Relaxed structures: Pnma BeAl2O4(101) on Fd-3m Si(100)

1 cell of BeAl2O4(101) on 4 of Si(100), with [010] along [001]; the film is strained by +4.8% and −0.5% in the plane and −0.9% along its normal. The learned potential PET-MAD placed the film on the substrate, for up to three pairs of terminations. DFT then relaxed up to 6 Å on each side of the interface, with the rest of the substrate held and the rest of the film rigid, and the same atoms of each slab alone.

The strained slab of Pnma BeAl2O4(101) alone (40 Al, 20 Be and 80 O atoms), relaxed in r2SCAN+rVV10:
140
Lattice="3.8403 3.8403 0 -7.6806 7.6806 0 0 0 33.6" pbc="T T F"
Be -7.457 7.754 6.917
O 0.471 1.533 7.25
O 2.605 3.667 7.251
Be -0.516 4.655 7.631
O -1.606 5.744 7.566
O -4.032 4.33 7.651
O -6.524 6.821 7.902
Al -1.276 1.574 7.979
Al -5.269 5.567 8.161
O -1.154 3.416 8.38
O 0.722 5.294 8.379
O -4.607 8.745 8.442
Al -2.626 4.836 8.758
Al -0.697 6.764 8.758
Al -6.365 8.679 8.819
Al -4.541 10.503 8.819
O -4.031 6.171 9.328
O -2.033 8.169 9.327
O -0.483 0.781 9.445
O 1.428 2.71 9.66
Al 0.096 4.04 9.975
O -1.328 5.466 10.037
Al -3.812 7.95 9.95
O -3.489 3.787 10.122
Be -4.662 4.959 10.323
O -5.72 8.038 10.567
O -3.899 9.858 10.567
Be -1.047 1.343 10.781
Be -5.497 9.635 10.961
O 1.185 5.001 11.15
O -0.864 2.953 11.15
Be -1.833 5.971 11.458
O -3.063 7.201 11.549
O -5.196 5.492 11.661
Al -2.809 3.106 11.768
Al -6.67 6.969 11.769
O -0.336 0.632 12.084
O 1.68 2.458 12.364
O -2.541 4.871 12.474
O -0.732 6.675 12.476
Al -0.139 2.356 12.843
Al 1.779 4.277 12.843
Al -3.98 6.196 12.842
Al -2.06 8.117 12.842
O -5.418 7.52 13.209
O -3.386 9.558 13.208
O -1.958 2.254 13.321
O 0.057 4.08 13.601
Al -1.296 5.434 13.916
Al -5.146 9.284 13.895
O -2.749 6.888 14.039
O -4.897 5.195 14.14
Be -6.119 6.41 14.202
O 0.577 1.753 14.516
O 2.386 3.557 14.516
Be -2.473 2.771 14.707
Be 0.802 3.332 14.936
O -2.249 4.352 15.127
O -0.218 6.39 15.127
Be -3.234 7.376 15.441
O -4.455 8.589 15.501
O -6.604 6.898 15.604
Al -0.377 0.674 15.727
Al -4.205 4.502 15.747
O -1.729 2.026 16.042
O 0.286 3.851 16.322
O -3.935 6.264 16.432
O -2.125 8.068 16.434
Al -1.532 3.749 16.801
Al 0.386 5.67 16.801
Al -5.373 7.589 16.8
Al -3.454 9.51 16.8
O 0.869 1.233 17.167
O 2.901 3.271 17.167
O -3.351 3.648 17.28
O -1.337 5.473 17.559
Al 1.141 2.997 17.854
Al -2.69 6.828 17.874
O -4.143 8.281 17.997
O -6.29 6.589 18.099
Be -7.512 7.803 18.161
O -0.816 3.146 18.474
O 0.993 4.95 18.474
Be -3.867 4.165 18.666
Be -0.592 4.726 18.894
O -3.643 5.745 19.085
O -1.612 7.783 19.085
Be -4.627 8.769 19.399
O 1.832 2.302 19.459
O -0.317 0.611 19.562
Al -1.771 2.067 19.686
Al -5.599 5.895 19.705
O -3.122 3.419 20
O -1.107 5.245 20.28
O -5.328 7.658 20.39
O -3.519 9.462 20.392
Al 0.914 1.302 20.759
Al 2.834 3.223 20.758
Al -2.926 5.143 20.759
Al -1.008 7.064 20.759
O -0.524 2.626 21.126
O 1.508 4.665 21.125
O -4.745 5.041 21.238
O -2.73 6.867 21.517
Al -0.255 4.393 21.833
Al -4.077 8.212 21.832
O -5.55 9.687 21.935
O -0.005 0.299 22.049
Be -1.23 1.527 22.142
O -2.2 4.547 22.45
O -0.412 6.337 22.45
Be -5.247 5.544 22.639
Be -2.023 6.158 22.817
O -5.026 7.142 23.031
O -3.006 9.162 23.032
Be 1.598 2.54 23.274
O 0.427 3.713 23.475
O -1.739 2.037 23.564
Al -3.161 3.457 23.62
Al -6.935 7.231 23.648
O -4.491 4.787 23.938
O -2.583 6.72 24.158
O 0.968 1.328 24.269
O 2.809 3.168 24.268
Al -0.438 2.666 24.843
Al 1.474 4.578 24.841
Al -4.381 6.499 24.777
Al -2.364 8.517 24.774
O -1.902 4.085 25.226
O 0.055 6.045 25.223
O -6.139 6.434 25.153
Al -5.474 9.611 25.434
Al -1.785 5.925 25.618
O -4.219 8.355 25.701
O 0.97 3.169 25.946
O -1.454 1.752 26.035
Be -2.544 2.845 25.967
O -3.535 5.962 26.35
O -1.824 7.673 26.348
Be -3.285 7.422 26.676
